Relaxed structures: P-43m Cu3TaSe4(110) on Pcca BiGaO3(001)

2 cells of Cu3TaSe4(110) on 3 of BiGaO3(001), with [001] along [100]; the film is strained by −2.9% and −3.7% in the plane and +2.7% along its normal. The learned potential PET-MAD placed the film on the substrate, for up to three pairs of terminations. DFT then relaxed up to 6 Å on each side of the interface, with the rest of the substrate held and the rest of the film rigid, and the same atoms of each slab alone.

The interface (24 Bi, 30 Cu, 24 Ga, 72 O, 40 Se and 10 Ta atoms), relaxed in r2SCAN+rVV10:
200
Lattice="0 5.4134 0 -15.4294 0 0 0 0 56" pbc="T T F"
O -12.032 3.028 7.357
O -6.889 3.028 7.357
O -1.746 3.028 7.357
Bi -10.56 4.145 8.367
Bi -5.417 4.145 8.367
Bi -0.274 4.145 8.367
Ga -12.72 2.04 8.698
Ga -7.577 2.04 8.698
Ga -2.434 2.04 8.698
O -14.514 2.176 9.015
O -9.371 2.176 9.015
O -4.228 2.176 9.015
O -11.798 0.543 9.287
O -6.655 0.543 9.287
O -1.512 0.543 9.287
O -11.81 3.261 9.983
O -6.667 3.261 9.983
O -1.524 3.261 9.983
O -14.548 4.848 10.478
O -9.405 4.848 10.478
O -4.262 4.848 10.478
Bi -10.368 1.34 10.785
Bi -5.225 1.34 10.785
Bi -0.081 1.34 10.785
Ga -12.977 4.161 11.128
Ga -7.834 4.161 11.128
Ga -2.691 4.161 11.128
O -13.55 2.678 12.142
O -8.406 2.678 12.142
O -3.263 2.678 12.142
O -12.117 5.403 12.201
O -6.973 5.403 12.201
O -1.83 5.403 12.201
Ga -12.858 1.353 13.254
Ga -7.715 1.353 13.254
Ga -2.572 1.353 13.254
Bi -10.286 4.06 13.519
Bi -5.143 4.06 13.519
Bi 0 4.06 13.519
O -14.242 0.512 14.14
O -9.099 0.512 14.14
O -3.956 0.512 14.14
O -11.473 2.194 14.14
O -6.33 2.194 14.14
O -1.187 2.194 14.14
O -14.242 3.219 15.148
O -9.099 3.219 15.148
O -3.956 3.219 15.148
O -11.473 4.901 15.148
O -6.33 4.901 15.148
O -1.187 4.901 15.148
Bi -10.286 1.353 15.769
Bi -5.143 1.353 15.769
Bi 0 1.353 15.769
Ga -12.858 4.06 16.034
Ga -7.715 4.06 16.034
Ga -2.572 4.06 16.034
O -13.576 0 17.114
O -8.432 0 17.114
O -3.289 0 17.114
O -12.14 2.707 17.114
O -6.997 2.707 17.114
O -1.854 2.707 17.114
Ga -12.858 1.353 18.193
Ga -7.715 1.353 18.193
Ga -2.572 1.353 18.193
Bi -10.286 4.06 18.458
Bi -5.143 4.06 18.458
Bi 0 4.06 18.458
O -11.473 0.512 19.079
O -6.33 0.512 19.079
O -1.187 0.512 19.079
O -14.242 2.194 19.079
O -9.099 2.194 19.079
O -3.956 2.194 19.079
O -11.473 3.219 20.087
O -6.33 3.219 20.087
O -1.187 3.219 20.087
O -14.242 4.901 20.087
O -9.099 4.901 20.087
O -3.956 4.901 20.087
Bi -10.286 1.353 20.708
Bi -5.143 1.353 20.708
Bi 0 1.353 20.708
Ga -12.858 4.06 20.973
Ga -7.715 4.06 20.973
Ga -2.572 4.06 20.973
O -13.65 2.705 21.986
O -8.419 2.678 22.022
O -3.3 2.68 22.031
O -12.15 5.391 22.059
O -7.013 5.379 22.081
O -1.945 5.36 22.162
Ga -12.739 1.48 23.02
Ga -7.614 1.419 23.119
Ga -2.502 1.458 23.17
Bi -10.136 4.086 23.384
Bi -5.087 4.067 23.426
Bi -0.083 4.128 23.439
O -11.198 2.204 23.678
O -6.051 2.16 23.772
O -0.93 2.17 23.808
O -13.939 0.566 24.137
O -8.803 0.54 24.228
O -3.637 0.553 24.344
O -3.71 3.226 24.941
O -13.994 3.322 24.93
O -8.789 3.26 24.937
O -11.164 4.872 25.118
O -6.147 4.967 25.101
O -1.031 4.889 25.226
Ga -12.952 4.788 25.331
Ga -2.809 4.701 25.606
Ga -7.879 4.687 25.698
Bi -10.04 1.501 25.81
Bi -5.061 1.45 25.821
Bi -15.099 1.581 25.806
O -13.296 0.614 26.633
O -8.51 0.52 26.83
O -3.706 0.08 26.983
Se -6.851 3.43 28.046
Se -15.159 3.49 28.306
Cu -5.01 4.91 28.31
Cu -13.557 5.251 28.326
Se -9.203 0.736 30.107
Cu -7.245 2.119 30.12
Ta -7.19 4.823 30.082
Se -5.196 0.834 30.265
Se -1.633 0.769 30.328
Cu -15.084 2.116 30.329
Se -13.051 0.824 30.366
Ta -15.088 4.811 30.365
Se -7.29 3.458 32.117
Cu -9.193 4.947 32.204
Se -3.457 3.439 32.309
Se -11.126 3.46 32.295
Cu -13.109 4.825 32.334
Cu -5.384 4.895 32.275
Cu -1.533 4.874 32.341
Se -15.045 3.413 32.371
Se -13.161 0.81 34.325
Se -9.146 0.805 34.324
Se -5.446 0.81 34.325
Se -1.431 0.805 34.324
Cu -11.155 2.128 34.325
Cu -3.441 2.128 34.325
Ta -11.152 4.826 34.322
Ta -3.437 4.826 34.322
Se -11.147 3.453 36.35
Se -3.432 3.453 36.35
Se -15.002 3.454 36.376
Se -7.288 3.454 36.376
Cu -13.074 4.893 36.363
Cu -9.219 4.891 36.364
Cu -5.359 4.893 36.363
Cu -1.505 4.891 36.364
Se -13.003 0.805 38.403
Se -9.304 0.81 38.404
Se -5.288 0.805 38.403
Se -1.589 0.81 38.404
Cu -15.012 2.128 38.404
Cu -7.298 2.128 38.404
Ta -15.009 4.826 38.402
Ta -7.294 4.826 38.402
Se -15.004 3.453 40.429
Se -7.289 3.453 40.429
Cu -13.077 4.891 40.443
Cu -9.216 4.893 40.442
Cu -5.362 4.891 40.443
Cu -1.502 4.893 40.442
Se -11.145 3.454 40.455
Se -3.43 3.454 40.455
Se -13.161 0.81 42.483
Se -9.146 0.805 42.482
Se -5.446 0.81 42.483
Se -1.431 0.805 42.482
Cu -11.155 2.128 42.483
Cu -3.441 2.128 42.483
Ta -11.152 4.826 42.481
Ta -3.437 4.826 42.481
Se -11.151 3.452 44.501
Se -3.436 3.452 44.501
Cu -13.111 4.851 44.482
Cu -5.396 4.851 44.482
Cu -9.252 4.953 44.55
Cu -1.537 4.953 44.55
Se -15.056 3.462 44.579
Se -7.341 3.462 44.579
Se -12.952 0.82 46.457
Se -5.237 0.82 46.457
Se -9.289 0.802 46.613
Se -1.574 0.802 46.613
Cu -14.989 2.133 46.598
Cu -7.274 2.133 46.598
Ta -15.031 4.839 46.603
Ta -7.316 4.839 46.603
Cu -12.927 4.604 48.109
Cu -5.212 4.604 48.109
Se -14.842 3.44 48.63
Se -7.127 3.44 48.63

The strained slab of P-43m Cu3TaSe4(110) alone (30 Cu, 40 Se and 10 Ta atoms), relaxed in r2SCAN+rVV10:
80
Lattice="0 5.4134 0 -15.4294 0 0 0 0 33.6" pbc="T T F"
Se -14.84 3.484 6.58
Se -7.125 3.484 6.58
Cu -12.933 4.687 7.065
Cu -5.218 4.687 7.065
Se -9.268 0.815 8.586
Se -1.553 0.815 8.586
Cu -14.972 2.156 8.599
Cu -7.257 2.156 8.599
Ta -15.005 4.86 8.621
Ta -7.29 4.86 8.621
Se -12.933 0.854 8.756
Se -5.218 0.854 8.756
Se -15.04 3.463 10.637
Se -7.325 3.463 10.637
Cu -9.222 4.961 10.649
Cu -1.507 4.961 10.649
Se -11.138 3.479 10.7
Se -3.423 3.479 10.7
Cu -13.108 4.87 10.721
Cu -5.393 4.87 10.721
Se -13.144 0.839 12.721
Se -9.129 0.834 12.72
Se -5.43 0.839 12.721
Se -1.414 0.834 12.72
Cu -11.139 2.158 12.721
Cu -3.424 2.158 12.721
Ta -11.135 4.856 12.719
Ta -3.42 4.856 12.719
Se -11.13 3.483 14.746
Se -3.415 3.483 14.746
Se -14.986 3.484 14.773
Se -7.271 3.484 14.773
Cu -13.057 4.922 14.759
Cu -9.203 4.92 14.76
Cu -5.342 4.922 14.759
Cu -1.488 4.92 14.76
Se -12.986 0.834 16.8
Se -9.287 0.839 16.8
Se -5.272 0.834 16.8
Se -1.572 0.839 16.8
Cu -14.996 2.158 16.8
Cu -7.281 2.158 16.8
Ta -14.992 4.856 16.798
Ta -7.278 4.856 16.798
Se -14.987 3.483 18.826
Se -7.273 3.483 18.826
Cu -13.06 4.92 18.84
Cu -9.2 4.922 18.839
Cu -5.345 4.92 18.84
Cu -1.485 4.922 18.839
Se -11.129 3.484 18.852
Se -3.414 3.484 18.852
Se -13.144 0.839 20.88
Se -9.129 0.834 20.879
Se -5.43 0.839 20.88
Se -1.414 0.834 20.879
Cu -11.139 2.158 20.88
Cu -3.424 2.158 20.88
Ta -11.135 4.856 20.878
Ta -3.42 4.856 20.878
Se -11.134 3.482 22.898
Se -3.419 3.482 22.898
Cu -13.094 4.881 22.879
Cu -5.379 4.881 22.879
Cu -9.235 4.983 22.947
Cu -1.52 4.983 22.947
Se -15.039 3.492 22.976
Se -7.324 3.492 22.976
Se -12.935 0.849 24.854
Se -5.221 0.849 24.854
Se -9.272 0.832 25.009
Se -1.558 0.832 25.009
Cu -14.972 2.163 24.995
Cu -7.257 2.163 24.995
Ta -15.014 4.868 25
Ta -7.299 4.868 25
Cu -12.91 4.633 26.506
Cu -5.195 4.633 26.506
Se -14.825 3.469 27.027
Se -7.111 3.469 27.027
